Relaxed structures: P4/mmm MnGa(110) on F-43m AlP(110)

3 cells of MnGa(110) on 4 of AlP(110), with [1-10] along [1-10]; the film is strained by +0.0% and −1.2% in the plane and +0.7% along its normal. The learned potential PET-MAD placed the film on the substrate, for up to three pairs of terminations. DFT then relaxed up to 6 Å on each side of the interface, with the rest of the substrate held and the rest of the film rigid, and the same atoms of each slab alone.

The interface (40 Al, 36 Ga, 36 Mn and 40 P atoms), relaxed in r2SCAN+rVV10:
152
Lattice="3.8633 0 0 0 21.8544 0 0 0 43.2" pbc="T T F"
P 3.858 1.223 6.821
P 3.858 6.686 6.821
P 3.858 12.15 6.821
P 3.858 17.613 6.821
Al 1.927 2.326 7.428
Al 1.927 7.79 7.428
Al 1.927 13.253 7.428
Al 1.927 18.717 7.428
Al 3.863 0.003 8.843
Al 3.863 5.466 8.843
Al 3.863 10.93 8.843
Al 3.863 16.394 8.843
P 1.93 4.099 8.938
P 1.93 9.562 8.938
P 1.93 15.026 8.938
P 1.93 20.489 8.938
P 0 1.342 10.836
P 0 6.805 10.836
P 0 12.269 10.836
P 0 17.733 10.836
Al 1.933 2.717 10.875
Al 1.933 8.181 10.875
Al 1.933 13.644 10.875
Al 1.933 19.108 10.875
Al 0 0 12.783
P 1.932 4.098 12.783
Al 0 5.464 12.783
P 1.932 9.561 12.783
Al 0 10.927 12.783
P 1.932 15.025 12.783
Al 0 16.391 12.783
P 1.932 20.488 12.783
P 0 1.366 14.715
Al 1.932 2.732 14.715
P 0 6.83 14.715
Al 1.932 8.195 14.715
P 0 12.293 14.715
Al 1.932 13.659 14.715
P 0 17.757 14.715
Al 1.932 19.123 14.715
Al 0 0 16.646
P 1.932 4.098 16.646
Al 0 5.464 16.646
P 1.932 9.561 16.646
Al 0 10.927 16.646
P 1.932 15.025 16.646
Al 0 16.391 16.646
P 1.932 20.488 16.646
P 0 1.366 18.578
Al 1.932 2.732 18.578
P 0 6.83 18.578
Al 1.932 8.195 18.578
P 0 12.293 18.578
Al 1.932 13.659 18.578
P 0 17.757 18.578
Al 1.932 19.123 18.578
P 1.932 4.115 20.492
Al 0 5.495 20.53
P 1.93 9.556 20.511
Al 3.862 10.893 20.477
P 1.932 15.043 20.491
Al 0 16.424 20.53
P 1.93 20.484 20.511
Al 3.862 21.821 20.476
Al 1.931 2.648 22.343
Al 1.931 13.576 22.342
P 3.863 1.295 22.405
P 3.863 6.935 22.442
P 3.863 12.223 22.404
P 3.862 17.865 22.442
Al 1.931 8.277 22.494
Al 1.93 19.206 22.494
P 1.93 4.069 24.14
P 1.929 14.997 24.14
Al 3.861 5.393 24.212
Al 3.861 16.321 24.212
Al 3.862 0.176 24.478
Al 3.862 11.103 24.478
P 1.93 9.532 24.584
P 1.93 20.46 24.585
Mn 1.931 7.697 26.428
Mn 1.93 18.625 26.428
Mn 1.931 0.274 26.506
Ga 3.862 2.067 26.485
Mn 1.931 3.898 26.479
Mn 1.931 11.201 26.506
Ga 3.862 12.995 26.485
Mn 1.931 14.825 26.478
Ga 3.862 5.872 26.664
Ga 3.862 16.799 26.664
Ga 3.862 9.413 26.806
Ga 3.862 20.34 26.806
Ga 1.93 2.122 28.477
Mn 3.862 3.929 28.502
Ga 1.93 5.781 28.466
Ga 1.93 13.049 28.477
Mn 3.862 14.856 28.502
Ga 1.93 16.708 28.466
Mn 3.862 0.337 28.579
Mn 3.862 7.609 28.576
Ga 1.93 9.435 28.63
Mn 3.862 11.264 28.579
Mn 3.862 18.537 28.576
Ga 1.93 20.363 28.63
Mn 1.93 0.349 30.538
Ga 3.862 2.162 30.49
Mn 1.93 3.971 30.493
Ga 3.862 5.764 30.489
Mn 1.93 7.568 30.524
Ga 3.862 9.428 30.516
Mn 1.93 11.276 30.538
Ga 3.862 13.089 30.49
Mn 1.93 14.898 30.493
Ga 3.862 16.691 30.489
Mn 1.93 18.495 30.524
Ga 3.862 20.355 30.516
Mn 3.862 0.322 32.47
Ga 1.93 2.143 32.47
Mn 3.862 3.964 32.47
Ga 1.93 5.785 32.47
Mn 3.862 7.606 32.47
Ga 1.93 9.428 32.47
Mn 3.862 11.249 32.47
Ga 1.93 13.07 32.47
Mn 3.862 14.891 32.47
Ga 1.93 16.712 32.47
Mn 3.862 18.534 32.47
Ga 1.93 20.355 32.47
Mn 1.93 0.322 34.438
Ga 3.862 2.143 34.438
Mn 1.93 3.964 34.438
Ga 3.862 5.785 34.438
Mn 1.93 7.606 34.438
Ga 3.862 9.428 34.438
Mn 1.93 11.249 34.438
Ga 3.862 13.07 34.438
Mn 1.93 14.891 34.438
Ga 3.862 16.712 34.438
Mn 1.93 18.534 34.438
Ga 3.862 20.355 34.438
Mn 3.862 0.322 36.407
Ga 1.93 2.143 36.407
Mn 3.862 3.964 36.407
Ga 1.93 5.785 36.407
Mn 3.862 7.606 36.407
Ga 1.93 9.428 36.407
Mn 3.862 11.249 36.407
Ga 1.93 13.07 36.407
Mn 3.862 14.891 36.407
Ga 1.93 16.712 36.407
Mn 3.862 18.534 36.407
Ga 1.93 20.355 36.407

The strained slab of P4/mmm MnGa(110) alone (36 Ga and 36 Mn atoms), relaxed in r2SCAN+rVV10:
72
Lattice="3.8633 0 0 0 21.8544 0 0 0 23.04" pbc="T T F"
Mn 1.93 0.331 6.521
Mn 1.93 3.973 6.521
Mn 1.93 7.616 6.521
Mn 1.93 11.258 6.521
Mn 1.93 14.901 6.521
Mn 1.93 18.543 6.521
Ga 3.862 2.152 6.573
Ga 3.862 5.795 6.573
Ga 3.862 9.437 6.573
Ga 3.862 13.079 6.573
Ga 3.862 16.722 6.573
Ga 3.862 20.364 6.573
Mn 3.862 0.331 8.596
Ga 1.93 2.152 8.551
Mn 3.862 3.973 8.596
Ga 1.93 5.795 8.551
Mn 3.862 7.616 8.596
Ga 1.93 9.437 8.551
Mn 3.862 11.258 8.596
Ga 1.93 13.079 8.551
Mn 3.862 14.9 8.596
Ga 1.93 16.722 8.551
Mn 3.862 18.543 8.596
Ga 1.93 20.364 8.551
Ga 3.862 2.152 10.545
Ga 3.862 5.794 10.545
Ga 3.862 9.437 10.545
Ga 3.862 13.079 10.545
Ga 3.862 16.722 10.545
Ga 3.862 20.364 10.545
Mn 1.93 0.331 10.566
Mn 1.93 3.973 10.566
Mn 1.93 7.616 10.566
Mn 1.93 11.258 10.566
Mn 1.93 14.901 10.566
Mn 1.93 18.543 10.566
Mn 3.862 0.331 12.504
Ga 1.93 2.152 12.504
Mn 3.862 3.973 12.504
Ga 1.93 5.795 12.504
Mn 3.862 7.616 12.504
Ga 1.93 9.437 12.504
Mn 3.862 11.258 12.504
Ga 1.93 13.079 12.504
Mn 3.862 14.901 12.504
Ga 1.93 16.722 12.504
Mn 3.862 18.543 12.504
Ga 1.93 20.364 12.504
Mn 1.93 0.331 14.473
Ga 3.862 2.152 14.473
Mn 1.93 3.973 14.473
Ga 3.862 5.795 14.473
Mn 1.93 7.616 14.473
Ga 3.862 9.437 14.473
Mn 1.93 11.258 14.473
Ga 3.862 13.079 14.473
Mn 1.93 14.901 14.473
Ga 3.862 16.722 14.473
Mn 1.93 18.543 14.473
Ga 3.862 20.364 14.473
Mn 3.862 0.331 16.442
Ga 1.93 2.152 16.442
Mn 3.862 3.973 16.442
Ga 1.93 5.795 16.442
Mn 3.862 7.616 16.442
Ga 1.93 9.437 16.442
Mn 3.862 11.258 16.442
Ga 1.93 13.079 16.442
Mn 3.862 14.901 16.442
Ga 1.93 16.722 16.442
Mn 3.862 18.543 16.442
Ga 1.93 20.364 16.442
